Relaxed structures from a DFT study of CH3CH(CH3)NCHCH3 adsorbed on Ni/Si-terminated NiSi(111)

They can include metastable forms and reference structures, such as a clean host or a free molecule. Learned potentials proposed many of the starting structures, and made any amorphous part.

A slab (C5H11NNi42Si48), relaxed in rev-vdW-DF2 with the first 51 atoms held:
107
Lattice="12.2077 0 0 -3.6401 9.4845 0 0 0 25" pbc="T T F"
Si 10.925 0.632 6
Si 5.643 3.794 6
Si 0.36 6.955 6
Ni 10.224 2.833 6.214
Ni 4.942 5.995 6.214
Ni -0.341 9.156 6.214
Si 5.426 0.475 6.349
Si 0.144 3.637 6.349
Si 7.069 6.798 6.349
Si 1.746 1.488 6.425
Si 8.671 4.65 6.425
Si 3.389 7.811 6.425
Ni 3.874 2.291 6.56
Ni -1.409 5.453 6.56
Ni 5.516 8.614 6.56
Si 8.455 1.331 6.774
Si 3.172 4.492 6.774
Si -2.11 7.654 6.774
Ni 6.365 2.25 7.511
Ni 1.083 5.412 7.511
Ni 8.008 8.573 7.511
Ni -0.119 1.743 7.78
Ni 6.806 4.905 7.78
Ni 1.523 8.066 7.78
Si 9.998 2.662 8.517
Si 4.716 5.824 8.517
Si -0.567 8.985 8.517
Ni 2.372 1.702 8.731
Ni 9.297 4.863 8.731
Ni 4.015 8.025 8.731
Si 6.102 0.357 8.942
Si 4.499 2.505 8.866
Si 0.82 3.518 8.942
Si -0.783 5.667 8.866
Si 7.745 6.68 8.942
Si 6.142 8.828 8.866
Ni 8.229 1.16 9.077
Ni 2.947 4.321 9.077
Ni -2.336 7.483 9.077
Si 0.603 0.2 9.291
Si 7.528 3.361 9.291
Si 2.246 6.522 9.291
Ni 10.721 1.119 10.028
Ni 5.438 4.28 10.028
Ni 0.156 7.441 10.028
Ni 4.236 0.612 10.296
Ni -1.046 3.773 10.296
Ni 5.879 6.934 10.296
Si 2.147 1.531 11.033
Si 9.072 4.692 11.033
Si 3.789 7.854 11.033
Ni 6.726 0.545 11.223
Ni 1.435 3.716 11.212
Ni 8.37 6.904 11.244
Si 8.857 1.34 11.412
Si 3.557 4.476 11.397
Si -1.699 7.667 11.419
Si 5.164 2.356 11.517
Si -0.107 5.523 11.496
Si 6.816 8.703 11.479
Ni 0.378 0.008 11.598
Ni 7.306 3.167 11.589
Ni 2.027 6.324 11.563
Si 6.657 5.391 11.715
Si -0.306 2.23 11.79
Si 1.306 8.548 11.785
Ni 9.79 3.121 12.532
Ni 4.451 6.249 12.529
Ni -0.804 9.465 12.549
Ni 4.92 8.918 12.84
Ni 3.304 2.666 12.929
Ni -1.975 5.775 12.866
Si 6.536 0.264 13.611
Si 1.281 3.483 13.609
Ni 0.492 5.702 13.729
Si 8.182 6.574 13.656
Ni 7.326 8.773 13.741
Ni 5.735 2.49 13.762
Ni 6.556 4.909 13.844
Si 9.535 1.194 14.014
Ni -0.479 1.84 13.975
Si 7.896 3.063 13.957
Si 4.356 4.421 14.046
Si 2.614 6.513 13.998
Si -1.075 7.565 14.046
Ni 1.115 8.215 13.981
Si -2.732 9.483 13.961
Si -1.06 4.06 14.229
Si 5.748 7.138 14.187
Si 4.17 0.913 14.262
N 3.651 5.725 15.455
C 4.813 6.655 15.828
H 2.152 3.282 16.116
H 3.652 8.488 16.112
H 0.886 5.504 16.392
H 5.511 6.038 16.422
H 3.88 3.197 16.561
C 4.388 7.871 16.65
C 2.918 3.678 16.799
C 3.015 5.198 16.751
H 5.274 8.496 16.837
H 1.718 6.95 17
C 1.676 5.854 17.073
H 3.733 5.489 17.534
H 3.962 7.596 17.628
H 2.637 3.377 17.82
H 1.386 5.584 18.101

A slab (C5H11NNi42Si48), relaxed in rev-vdW-DF2 with the first 51 atoms held:
107
Lattice="12.2077 0 0 -3.6401 9.4845 0 0 0 25" pbc="T T F"
Si 10.925 0.632 6
Si 5.643 3.794 6
Si 0.36 6.955 6
Ni 10.224 2.833 6.214
Ni 4.942 5.995 6.214
Ni -0.341 9.156 6.214
Si 5.426 0.475 6.349
Si 0.144 3.637 6.349
Si 7.069 6.798 6.349
Si 1.746 1.488 6.425
Si 8.671 4.65 6.425
Si 3.389 7.811 6.425
Ni 3.874 2.291 6.56
Ni -1.409 5.453 6.56
Ni 5.516 8.614 6.56
Si 8.455 1.331 6.774
Si 3.172 4.492 6.774
Si -2.11 7.654 6.774
Ni 6.365 2.25 7.511
Ni 1.083 5.412 7.511
Ni 8.008 8.573 7.511
Ni -0.119 1.743 7.78
Ni 6.806 4.905 7.78
Ni 1.523 8.066 7.78
Si 9.998 2.662 8.517
Si 4.716 5.824 8.517
Si -0.567 8.985 8.517
Ni 2.372 1.702 8.731
Ni 9.297 4.863 8.731
Ni 4.015 8.025 8.731
Si 6.102 0.357 8.942
Si 4.499 2.505 8.866
Si 0.82 3.518 8.942
Si -0.783 5.667 8.866
Si 7.745 6.68 8.942
Si 6.142 8.828 8.866
Ni 8.229 1.16 9.077
Ni 2.947 4.321 9.077
Ni -2.336 7.483 9.077
Si 0.603 0.2 9.291
Si 7.528 3.361 9.291
Si 2.246 6.522 9.291
Ni 10.721 1.119 10.028
Ni 5.438 4.28 10.028
Ni 0.156 7.441 10.028
Ni 4.236 0.612 10.296
Ni -1.046 3.773 10.296
Ni 5.879 6.934 10.296
Si 2.147 1.531 11.033
Si 9.072 4.692 11.033
Si 3.789 7.854 11.033
Ni 6.714 0.552 11.218
Ni 1.447 3.743 11.245
Ni 8.364 6.865 11.234
Si 8.839 1.306 11.4
Si 3.586 4.509 11.422
Si -1.71 7.662 11.414
Si 5.171 2.364 11.489
Si -0.111 5.54 11.482
Si 6.804 8.677 11.516
Ni 0.381 0.004 11.59
Ni 7.31 3.155 11.559
Ni 2.018 6.327 11.596
Si -0.26 2.229 11.711
Si 6.582 5.384 11.792
Si 1.334 8.549 11.793
Ni 9.759 3.087 12.494
Ni -0.777 9.443 12.536
Ni 4.474 6.307 12.558
Ni -2.008 5.752 12.84
Ni 3.303 2.616 12.864
Ni 4.944 8.986 12.943
Si 6.556 0.29 13.625
Si 8.179 6.576 13.631
Ni 5.782 2.538 13.706
Si 1.25 3.413 13.657
Ni -0.37 1.751 13.842
Ni 0.388 5.603 13.751
Ni 7.382 8.807 13.757
Si 7.912 3.392 13.919
Si 9.647 1.255 14.023
Ni 6.391 5.057 13.996
Si 2.538 6.315 13.959
Si -1.04 7.513 14.016
Ni 1.152 8.159 13.979
Si -2.67 9.392 13.957
Si 4.207 4.396 14.054
Si 4.231 0.908 14.223
Si -1.205 3.971 14.201
Si 5.813 7.241 14.269
N 8.904 2.534 15.373
C 9.996 3.504 15.817
H 7.134 1.606 15.899
H 9.48 4.424 16.149
H 9.028 0.041 16.477
C 8.011 1.977 16.463
H 11.357 2.022 16.667
H 7.049 3.893 16.84
C 10.917 2.997 16.925
H -0.46 3.709 17.047
C 8.61 0.772 17.187
C 7.502 3.063 17.403
H 7.806 0.264 17.741
H 9.396 1.044 17.902
H 10.409 2.913 17.897
H 6.722 2.634 18.05
H 8.293 3.464 18.053

A slab (C5H11NNi42Si48), relaxed in rev-vdW-DF2 with the first 51 atoms held:
107
Lattice="12.2077 0 0 -3.6401 9.4845 0 0 0 25" pbc="T T F"
Si 10.925 0.632 6
Si 5.643 3.794 6
Si 0.36 6.955 6
Ni 10.224 2.833 6.214
Ni 4.942 5.995 6.214
Ni -0.341 9.156 6.214
Si 5.426 0.475 6.349
Si 0.144 3.637 6.349
Si 7.069 6.798 6.349
Si 1.746 1.488 6.425
Si 8.671 4.65 6.425
Si 3.389 7.811 6.425
Ni 3.874 2.291 6.56
Ni -1.409 5.453 6.56
Ni 5.516 8.614 6.56
Si 8.455 1.331 6.774
Si 3.172 4.492 6.774
Si -2.11 7.654 6.774
Ni 6.365 2.25 7.511
Ni 1.083 5.412 7.511
Ni 8.008 8.573 7.511
Ni -0.119 1.743 7.78
Ni 6.806 4.905 7.78
Ni 1.523 8.066 7.78
Si 9.998 2.662 8.517
Si 4.716 5.824 8.517
Si -0.567 8.985 8.517
Ni 2.372 1.702 8.731
Ni 9.297 4.863 8.731
Ni 4.015 8.025 8.731
Si 6.102 0.357 8.942
Si 4.499 2.505 8.866
Si 0.82 3.518 8.942
Si -0.783 5.667 8.866
Si 7.745 6.68 8.942
Si 6.142 8.828 8.866
Ni 8.229 1.16 9.077
Ni 2.947 4.321 9.077
Ni -2.336 7.483 9.077
Si 0.603 0.2 9.291
Si 7.528 3.361 9.291
Si 2.246 6.522 9.291
Ni 10.721 1.119 10.028
Ni 5.438 4.28 10.028
Ni 0.156 7.441 10.028
Ni 4.236 0.612 10.296
Ni -1.046 3.773 10.296
Ni 5.879 6.934 10.296
Si 2.147 1.531 11.033
Si 9.072 4.692 11.033
Si 3.789 7.854 11.033
Ni 6.734 0.557 11.229
Ni 1.439 3.73 11.23
Ni 8.354 6.892 11.263
Si 8.87 1.352 11.414
Si 3.563 4.519 11.394
Si -1.708 7.649 11.418
Si 5.182 2.371 11.459
Si -0.094 5.526 11.523
Si 6.816 8.701 11.472
Ni 0.379 0.007 11.59
Ni 7.32 3.168 11.572
Ni 2.038 6.342 11.57
Si -0.299 2.233 11.791
Si 6.622 5.386 11.759
Si 1.315 8.55 11.776
Ni 9.795 3.142 12.546
Ni -0.812 9.446 12.532
Ni 4.429 6.286 12.622
Ni 3.305 2.569 12.83
Ni 4.929 8.926 12.829
Ni -1.978 5.766 12.883
Si 6.548 0.231 13.613
Si 1.331 3.477 13.638
Ni 5.779 2.46 13.671
Si 8.16 6.583 13.674
Ni 7.347 8.801 13.715
Ni 0.561 5.711 13.763
Si 0.922 0.015 13.948
Si 7.899 3.148 13.941
Si 4.321 4.291 13.871
Ni 6.476 4.963 13.92
Ni 1.097 8.218 13.949
Si 9.542 1.213 13.996
Ni -0.464 1.861 13.981
Si -1.072 7.555 14.031
Si 4.192 0.909 14.237
Si -1.012 4.082 14.225
Si 2.696 6.598 14.199
Si 5.742 7.226 14.264
N 3.482 6.545 15.79
C 4.835 7.087 15.982
H 4.269 9.193 16.146
H 2.495 3.956 16.418
H 0.777 5.871 16.466
H 5.423 6.363 16.582
C 4.825 8.435 16.719
H 5.853 8.802 16.866
H 4.15 4.229 17.031
C 2.879 6.009 17.041
H 1.255 7.466 17.093
C 3.091 4.497 17.17
C 1.409 6.383 17.209
H 4.351 8.344 17.709
H 3.433 6.493 17.864
H 2.776 4.15 18.166
H 1.065 6.079 18.21

A slab (C5H11NNi42Si48), relaxed in rev-vdW-DF2 with the first 51 atoms held:
107
Lattice="12.2077 0 0 -3.6401 9.4845 0 0 0 25" pbc="T T F"
Si 10.925 0.632 6
Si 5.643 3.794 6
Si 0.36 6.955 6
Ni 10.224 2.833 6.214
Ni 4.942 5.995 6.214
Ni -0.341 9.156 6.214
Si 5.426 0.475 6.349
Si 0.144 3.637 6.349
Si 7.069 6.798 6.349
Si 1.746 1.488 6.425
Si 8.671 4.65 6.425
Si 3.389 7.811 6.425
Ni 3.874 2.291 6.56
Ni -1.409 5.453 6.56
Ni 5.516 8.614 6.56
Si 8.455 1.331 6.774
Si 3.172 4.492 6.774
Si -2.11 7.654 6.774
Ni 6.365 2.25 7.511
Ni 1.083 5.412 7.511
Ni 8.008 8.573 7.511
Ni -0.119 1.743 7.78
Ni 6.806 4.905 7.78
Ni 1.523 8.066 7.78
Si 9.998 2.662 8.517
Si 4.716 5.824 8.517
Si -0.567 8.985 8.517
Ni 2.372 1.702 8.731
Ni 9.297 4.863 8.731
Ni 4.015 8.025 8.731
Si 6.102 0.357 8.942
Si 4.499 2.505 8.866
Si 0.82 3.518 8.942
Si -0.783 5.667 8.866
Si 7.745 6.68 8.942
Si 6.142 8.828 8.866
Ni 8.229 1.16 9.077
Ni 2.947 4.321 9.077
Ni -2.336 7.483 9.077
Si 0.603 0.2 9.291
Si 7.528 3.361 9.291
Si 2.246 6.522 9.291
Ni 10.721 1.119 10.028
Ni 5.438 4.28 10.028
Ni 0.156 7.441 10.028
Ni 4.236 0.612 10.296
Ni -1.046 3.773 10.296
Ni 5.879 6.934 10.296
Si 2.147 1.531 11.033
Si 9.072 4.692 11.033
Si 3.789 7.854 11.033
Ni 6.724 0.542 11.228
Ni 1.432 3.714 11.219
Ni 8.373 6.905 11.243
Si 8.857 1.336 11.416
Si 3.555 4.473 11.398
Si -1.697 7.671 11.42
Si 5.164 2.353 11.518
Si -0.109 5.525 11.49
Si 6.814 8.701 11.485
Ni 0.375 0.006 11.598
Ni 7.309 3.165 11.591
Ni 2.026 6.321 11.561
Si 6.664 5.391 11.709
Si -0.307 2.227 11.793
Si 1.302 8.548 11.787
Ni 9.79 3.118 12.535
Ni 4.471 6.253 12.499
Ni -0.807 9.467 12.556
Ni 4.918 8.909 12.849
Ni 3.303 2.662 12.94
Ni -1.975 5.775 12.863
Si 6.533 0.257 13.619
Si 1.276 3.463 13.628
Ni 0.495 5.698 13.714
Si 8.186 6.577 13.657
Ni 5.736 2.485 13.764
Ni 6.578 4.903 13.837
Ni 7.317 8.762 13.754
Si 9.532 1.186 14.016
Ni -0.486 1.836 13.978
Si 7.897 3.047 13.963
Si 4.379 4.422 13.992
Si 2.619 6.529 13.951
Si -1.076 7.559 14.048
Ni 1.109 8.215 13.986
Si -2.741 9.476 13.961
Si -1.054 4.064 14.226
Si 5.736 7.117 14.201
Si 4.166 0.915 14.275
N 3.636 5.681 15.378
C 4.776 6.587 15.831
H 2.3 4.194 15.913
H 3.5 8.32 16.238
H 5.478 5.958 16.403
C 2.883 4.948 16.474
H 1.272 6.423 16.562
C 4.351 7.784 16.684
H 5.192 8.492 16.75
H 4.568 3.6 16.83
C 1.873 5.801 17.241
C 3.839 4.201 17.398
H 4.082 7.494 17.709
H 1.183 5.126 17.771
H 3.259 3.514 18.031
H 2.347 6.45 17.988
H 4.388 4.885 18.063

A slab (C5H11NNi42Si48), relaxed in rev-vdW-DF2 with the first 51 atoms held:
107
Lattice="12.2077 0 0 -3.6401 9.4845 0 0 0 25" pbc="T T F"
Si 10.925 0.632 6
Si 5.643 3.794 6
Si 0.36 6.955 6
Ni 10.224 2.833 6.214
Ni 4.942 5.995 6.214
Ni -0.341 9.156 6.214
Si 5.426 0.475 6.349
Si 0.144 3.637 6.349
Si 7.069 6.798 6.349
Si 1.746 1.488 6.425
Si 8.671 4.65 6.425
Si 3.389 7.811 6.425
Ni 3.874 2.291 6.56
Ni -1.409 5.453 6.56
Ni 5.516 8.614 6.56
Si 8.455 1.331 6.774
Si 3.172 4.492 6.774
Si -2.11 7.654 6.774
Ni 6.365 2.25 7.511
Ni 1.083 5.412 7.511
Ni 8.008 8.573 7.511
Ni -0.119 1.743 7.78
Ni 6.806 4.905 7.78
Ni 1.523 8.066 7.78
Si 9.998 2.662 8.517
Si 4.716 5.824 8.517
Si -0.567 8.985 8.517
Ni 2.372 1.702 8.731
Ni 9.297 4.863 8.731
Ni 4.015 8.025 8.731
Si 6.102 0.357 8.942
Si 4.499 2.505 8.866
Si 0.82 3.518 8.942
Si -0.783 5.667 8.866
Si 7.745 6.68 8.942
Si 6.142 8.828 8.866
Ni 8.229 1.16 9.077
Ni 2.947 4.321 9.077
Ni -2.336 7.483 9.077
Si 0.603 0.2 9.291
Si 7.528 3.361 9.291
Si 2.246 6.522 9.291
Ni 10.721 1.119 10.028
Ni 5.438 4.28 10.028
Ni 0.156 7.441 10.028
Ni 4.236 0.612 10.296
Ni -1.046 3.773 10.296
Ni 5.879 6.934 10.296
Si 2.147 1.531 11.033
Si 9.072 4.692 11.033
Si 3.789 7.854 11.033
Ni 8.371 6.875 11.244
Ni 6.709 0.565 11.252
Ni 1.419 3.719 11.265
Si 8.858 1.338 11.422
Si 3.566 4.489 11.411
Si -1.716 7.675 11.382
Si 5.169 2.379 11.476
Si -0.152 5.54 11.456
Si 6.798 8.685 11.501
Ni -3.275 9.48 11.541
Ni 7.302 3.166 11.589
Ni 2.021 6.316 11.554
Si -0.342 2.217 11.8
Si 6.618 5.384 11.793
Si 1.345 8.532 11.777
Ni 4.51 6.278 12.499
Ni 9.751 3.145 12.551
Ni -0.818 9.435 12.577
Ni 3.28 2.6 12.851
Ni 4.91 8.93 12.868
Ni -1.973 5.858 12.954
Si 6.523 0.286 13.649
Ni 0.502 5.597 13.609
Ni 5.692 2.495 13.731
Si 1.26 3.358 13.655
Si 8.18 6.617 13.652
Ni 7.34 8.837 13.736
Si 0.874 0.141 13.83
Si 2.638 6.277 13.903
Si 9.456 1.23 14.046
Ni -0.571 1.883 14.001
Si 7.833 3.164 13.954
Si 4.24 4.382 14.023
Ni 6.439 5.002 13.984
Ni 1.237 8.096 13.957
Si -1.029 7.653 14.066
Si 4.124 0.898 14.226
Si -1.082 4.091 14.218
Si 5.816 7.201 14.248
N -0.127 8.147 15.589
C 3.671 0.113 15.95
H 0.198 6.179 16.131
H 1.567 0.538 16.403
H 4.625 0.189 16.501
C 0.001 7.123 16.674
C 2.571 0.751 16.797
H 2.699 1.846 16.799
H -2.148 6.761 16.766
H 2.114 7.537 16.99
C -1.303 6.933 17.452
C 1.198 7.382 17.581
H 2.608 0.41 17.843
H -1.216 6.05 18.104
H -1.544 7.798 18.084
H 1.356 6.51 18.232
H 1.043 8.257 18.232
